Relaxed crystal structures

ScAlO3 (R-3), relaxed in LDA:
{"group": "R-3", "cell": {"a": 4.987, "c": 13.54}, "sites": [["Sc", "6c", 0, 0, 0.3616], ["Al", "6c", 0, 0, 0.1527], ["O", "18f", 0.3136, 0.0248, 0.245]]}

ScAlO3 (R3c), relaxed in LDA:
{"group": "R3c", "cell": {"a": 5.019, "c": 12.988}, "sites": [["Sc", "6a", 0, 0, 0.29], ["Al", "6a", 0, 0, 0.0073], ["O", "18b", 0.0622, 0.3481, 0.0781]]}

BeAl2O4 (Fd-3m), relaxed in LDA:
{"group": "Fd-3m", "origin": 2, "cell": {"a": 7.63}, "sites": [["Be", "8a", 0.125, 0.125, 0.125], ["Al", "16d", 0.5, 0.5, 0.5], ["O", "32e", 0.2541, 0.2541, 0.2541]]}

PtAlO2 (R-3m), relaxed in LDA:
{"group": "R-3m", "cell": {"a": 2.796, "c": 17.815}, "sites": [["Pt", "3a", 0, 0, 0], ["Al", "3b", 0, 0, 0.5], ["O", "6c", 0, 0, 0.113]]}

AlTaO4 (I41md), relaxed in LDA:
{"group": "I4_1md", "cell": {"a": 6.414, "c": 5.868}, "sites": [["Al", "4a", 0, 0, 0], ["Ta", "4a", 0, 0, 0.5106], ["O", "8b", 0, 0.2992, 0.0019], ["O", "8b", 0, 0.306, 0.4878]]}

ScAlO3 (P63/mmc), relaxed in r2SCAN:
{"group": "P6_3/mmc", "cell": {"a": 3.168, "c": 11.966}, "sites": [["Al", "2c", "1/3", "2/3", 0.25], ["Sc", "2a", 0, 0, 0], ["O", "2d", "1/3", "2/3", 0.75], ["O", "4f", "1/3", "2/3", 0.0892]]}
